Relaxed crystal structures

HfN (Fm-3m), relaxed in r2SCAN:
{"group": "Fm-3m", "cell": {"a": 4.525}, "sites": [["Hf", "4a", 0, 0, 0], ["N", "4b", 0.5, 0.5, 0.5]]}

Hf3N4 (I-43d), relaxed in r2SCAN:
{"group": "I-43d", "cell": {"a": 6.707}, "sites": [["Hf", "12a", 0.375, 0, 0.25], ["N", "16c", 0.065, 0.065, 0.065]]}

Hf3N4 (C2/m), relaxed in r2SCAN:
{"group": "C2/m", "cell": {"a": 10.579, "b": 3.201, "c": 5.631, "beta": 105.48}, "sites": [["Hf", "2d", 0, 0.5, 0.5], ["Hf", "4i", 0.7273, 0, 0.2262], ["N", "4i", 0.3453, 0, 0.1599], ["N", "4i", 0.1201, 0, 0.3902]]}

GaHf2N3 (R-3m), relaxed in r2SCAN:
{"group": "R-3m", "cell": {"a": 3.222, "c": 26.61}, "sites": [["Ga", "3a", 0, 0, 0], ["Hf", "6c", 0, 0, 0.2197], ["N", "6c", 0, 0, 0.0773], ["N", "3b", 0, 0, 0.5]]}

GaHf2N3 (P21/m), relaxed in r2SCAN:
{"group": "P2_1/m", "cell": {"a": 5.654, "b": 3.251, "c": 10.157, "beta": 99.15}, "sites": [["Ga", "2e", 0.8917, 0.25, 0.076], ["N", "2e", 0.755, 0.25, 0.4992], ["N", "2e", 0.0101, 0.25, 0.2613], ["N", "2e", 0.4811, 0.25, 0.7286], ["Hf", "2e", 0.3763, 0.25, 0.3528], ["Hf", "2e", 0.1352, 0.25, 0.6363]]}

GaHf5N6 (R-3m), relaxed in r2SCAN:
{"group": "R-3m", "cell": {"a": 3.186, "c": 50.714}, "sites": [["Ga", "3a", 0, 0, 0], ["Hf", "6c", 0, 0, 0.3933], ["Hf", "6c", 0, 0, 0.1143], ["Hf", "3b", 0, 0, 0.5], ["N", "6c", 0, 0, 0.0399], ["N", "6c", 0, 0, 0.246], ["N", "6c", 0, 0, 0.1914]]}

Ga2Hf5N6 (P-3m1), relaxed in r2SCAN:
{"group": "P-3m1", "cell": {"a": 3.186, "c": 19.269}, "sites": [["Hf", "1b", 0, 0, 0.5], ["Hf", "2d", "1/3", "2/3", 0.3621], ["Hf", "2c", 0, 0, 0.7794], ["N", "2d", "1/3", "2/3", 0.5649], ["N", "2d", "1/3", "2/3", 0.7093], ["N", "2d", "1/3", "2/3", 0.1662], ["Ga", "2d", "1/3", "2/3", 0.063]]}

Ga2Hf5N6 (R-3m), relaxed in r2SCAN:
{"group": "R-3m", "cell": {"a": 3.18, "c": 58.656}, "sites": [["Ga", "6c", 0, 0, 0.0234], ["Hf", "6c", 0, 0, 0.4081], ["Hf", "6c", 0, 0, 0.1214], ["Hf", "3b", 0, 0, 0.5], ["N", "6c", 0, 0, 0.0569], ["N", "6c", 0, 0, 0.2355], ["N", "6c", 0, 0, 0.188]]}

Hf4N5 (I4/m), relaxed in r2SCAN:
{"group": "I4/m", "cell": {"a": 7.153, "c": 4.414}, "sites": [["Hf", "8h", 0.2106, 0.3973, 0], ["N", "8h", 0.3172, 0.1089, 0], ["N", "2b", 0, 0, 0.5]]}

GaHf11N12 (P-3m1), relaxed in r2SCAN:
{"group": "P-3m1", "cell": {"a": 3.184, "c": 33.02}, "sites": [["Ga", "1a", 0, 0, 0], ["Hf", "2d", "1/3", "2/3", 0.0939], ["Hf", "2c", 0, 0, 0.178], ["Hf", "2d", "1/3", "2/3", 0.7425], ["Hf", "2c", 0, 0, 0.3388], ["Hf", "2d", "1/3", "2/3", 0.4192], ["Hf", "1b", 0, 0, 0.5], ["N", "2c", 0, 0, 0.0646], ["N", "2d", "1/3", "2/3", 0.8617], ["N", "2d", "1/3", "2/3", 0.2151], ["N", "2d", "1/3", "2/3", 0.3001], ["N", "2d", "1/3", "2/3", 0.6234], ["N", "2d", "1/3", "2/3", 0.5381]]}

GaHf11N12 (P-6m2), relaxed in r2SCAN:
{"group": "P-6m2", "cell": {"a": 3.18, "c": 32.892}, "sites": [["Ga", "1a", 0, 0, 0], ["Hf", "2h", "1/3", "2/3", 0.0925], ["Hf", "2g", 0, 0, 0.1766], ["Hf", "2h", "1/3", "2/3", 0.2563], ["Hf", "2i", "2/3", "1/3", 0.3382], ["Hf", "2h", "1/3", "2/3", 0.4188], ["Hf", "1b", 0, 0, 0.5], ["N", "2g", 0, 0, 0.0618], ["N", "2i", "2/3", "1/3", 0.1349], ["N", "2i", "2/3", "1/3", 0.2193], ["N", "2g", 0, 0, 0.2956], ["N", "2g", 0, 0, 0.3809], ["N", "2i", "2/3", "1/3", 0.4572]]}

HfN (P63/mmc), relaxed in PBEsol:
{"group": "P6_3/mmc", "cell": {"a": 3.16, "c": 15.844}, "sites": [["Hf", "2b", 0, 0, 0.25], ["Hf", "4f", "1/3", "2/3", 0.917], ["N", "2a", 0, 0, 0], ["N", "4f", "1/3", "2/3", 0.1637]]}

GaHf11N12 (P3m1), relaxed in r2SCAN:
{"group": "P3m1", "cell": {"a": 3.185, "c": 32.85}, "sites": [["Ga", "1a", 0, 0, 0], ["Hf", "1b", "1/3", "2/3", 0.0927], ["Hf", "1a", 0, 0, 0.1766], ["Hf", "1b", "1/3", "2/3", 0.2565], ["Hf", "1c", "2/3", "1/3", 0.3383], ["Hf", "1b", "1/3", "2/3", 0.419], ["Hf", "1a", 0, 0, 0.5001], ["Hf", "1b", "1/3", "2/3", 0.5813], ["Hf", "1c", "2/3", "1/3", 0.6621], ["Hf", "1b", "1/3", "2/3", 0.7437], ["Hf", "1a", 0, 0, 0.8227], ["Hf", "1c", "2/3", "1/3", 0.9067], ["N", "1a", 0, 0, 0.0619], ["N", "1c", "2/3", "1/3", 0.135], ["N", "1c", "2/3", "1/3", 0.2195], ["N", "1a", 0, 0, 0.2957], ["N", "1a", 0, 0, 0.3811], ["N", "1c", "2/3", "1/3", 0.4573], ["N", "1c", "2/3", "1/3", 0.543], ["N", "1a", 0, 0, 0.6193], ["N", "1a", 0, 0, 0.7046], ["N", "1c", "2/3", "1/3", 0.7828], ["N", "1b", "1/3", "2/3", 0.863], ["N", "1a", 0, 0, 0.9365]]}

GaHf11N12 (R3m), relaxed in PBEsol:
{"group": "R3m", "cell": {"a": 3.158, "c": 95.782}, "sites": [["Ga", "3a", 0, 0, 0], ["Hf", "3a", 0, 0, 0.3647], ["Hf", "3a", 0, 0, 0.0587], ["Hf", "3a", 0, 0, 0.4199], ["Hf", "3a", 0, 0, 0.7808], ["Hf", "3a", 0, 0, 0.4752], ["Hf", "3a", 0, 0, 0.1694], ["Hf", "3a", 0, 0, 0.5305], ["Hf", "3a", 0, 0, 0.8915], ["Hf", "3a", 0, 0, 0.5857], ["Hf", "3a", 0, 0, 0.2803], ["Hf", "3a", 0, 0, 0.6407], ["N", "3a", 0, 0, 0.0192], ["N", "3a", 0, 0, 0.7112], ["N", "3a", 0, 0, 0.74], ["N", "3a", 0, 0, 0.0997], ["N", "3a", 0, 0, 0.1285], ["N", "3a", 0, 0, 0.8217], ["N", "3a", 0, 0, 0.8505], ["N", "3a", 0, 0, 0.2104], ["N", "3a", 0, 0, 0.2392], ["N", "3a", 0, 0, 0.9326], ["N", "3a", 0, 0, 0.9612], ["N", "3a", 0, 0, 0.3233]]}

Hf10N13 (C2/m), relaxed in r2SCAN:
{"group": "C2/m", "cell": {"a": 24.455, "b": 3.209, "c": 7.862, "beta": 99.93}, "sites": [["Hf", "4i", 0.5365, 0, 0.7133], ["Hf", "4i", 0.0773, 0, 0.3901], ["Hf", "4i", 0.6124, 0, 0.065], ["Hf", "4i", 0.1634, 0, 0.7757], ["Hf", "4i", 0.6958, 0, 0.4232], ["N", "2c", 0, 0, 0.5], ["N", "4i", 0.5433, 0, 0.2302], ["N", "4i", 0.0764, 0, 0.8777], ["N", "4i", 0.614, 0, 0.5755], ["N", "4i", 0.1484, 0, 0.2619], ["N", "4i", 0.6779, 0, 0.9359], ["N", "4i", 0.2215, 0, 0.6038]]}

Hf3N4 (P21/m), relaxed in r2SCAN:
{"group": "P2_1/m", "cell": {"a": 8.014, "b": 3.217, "c": 7.979, "beta": 112.57}, "sites": [["Hf", "2e", 0.1793, 0.25, 0.527], ["Hf", "2e", 0.7111, 0.25, 0.0831], ["Hf", "2e", 0.42, 0.25, 0.2938], ["N", "2e", 0.9061, 0.25, 0.3491], ["N", "2e", 0.2305, 0.25, 0.0399], ["N", "2e", 0.6775, 0.25, 0.5685], ["N", "2e", 0.4385, 0.25, 0.7978]]}

Hf3N2 (R-3m), relaxed in r2SCAN:
{"group": "R-3m", "cell": {"a": 3.209, "c": 23.318}, "sites": [["Hf", "3a", 0, 0, 0], ["Hf", "6c", 0, 0, 0.2205], ["N", "6c", 0, 0, 0.388]]}

GaHf11N12 (P-62m), relaxed in r2SCAN:
{"group": "P-62m", "cell": {"a": 5.514, "c": 32.788}, "sites": [["Ga", "3f", 0.4156, 0, 0], ["Hf", "2e", 0, 0, 0.0899], ["Hf", "4h", "1/3", "2/3", 0.0926], ["Hf", "6i", 0.3323, 0, 0.1757], ["Hf", "2e", 0, 0, 0.2559], ["Hf", "4h", "1/3", "2/3", 0.2557], ["Hf", "6i", 0.6666, 0, 0.3378], ["Hf", "2e", 0, 0, 0.4186], ["Hf", "4h", "1/3", "2/3", 0.4186], ["Hf", "3g", 0.3333, 0, 0.5], ["N", "6i", 0.3354, 0, 0.0605], ["N", "6i", 0.6683, 0, 0.1339], ["N", "6i", 0.667, 0, 0.2186], ["N", "6i", 0.3333, 0, 0.295], ["N", "6i", 0.3333, 0, 0.3806], ["N", "6i", 0.6667, 0, 0.4571]]}

GaHf11N12 (Amm2), relaxed in r2SCAN:
{"group": "Amm2", "cell": {"a": 35.457, "b": 9.547, "c": 5.523}, "sites": [["Ga", "2b", 0.5, 0, 0.6667], ["Ga", "4e", 0.5, 0.3331, 0.6633], ["Hf", "2a", 0, 0, 0.0126], ["Hf", "4d", 0, 0.3446, -0.0209], ["Hf", "8f", 0.072, 0.3327, 0.3229], ["Hf", "4c", 0.1468, 0, 0.6585], ["Hf", "8f", 0.1469, 0.3393, 0.6597], ["Hf", "8f", 0.2205, 0.3324, -0.0061], ["Hf", "4c", 0.2943, 0, 0.3304], ["Hf", "8f", 0.2942, 0.3397, 0.3281], ["Hf", "8f", 0.3675, 0.3329, 0.6643], ["Hf", "4c", 0.437, 0, -0.0149], ["Hf", "8f", 0.437, 0.3393, 0.0026], ["N", "4c", 0.0378, 0, 0.6796], ["N", "8f", 0.0377, 0.3219, 0.6453], ["N", "4c", 0.1127, 0, -0.0236], ["N", "8f", 0.1132, 0.3251, 0.0002], ["N", "4c", 0.183, 0, 0.3428], ["N", "8f", 0.1827, 0.3246, 0.3166], ["N", "4c", 0.2578, 0, 0.6448], ["N", "8f", 0.2584, 0.3244, 0.6713], ["N", "4c", 0.3283, 0, 0.008], ["N", "8f", 0.3277, 0.327, -0.0106], ["N", "4c", 0.4038, 0, 0.3187], ["N", "8f", 0.4039, 0.3276, 0.3362]]}
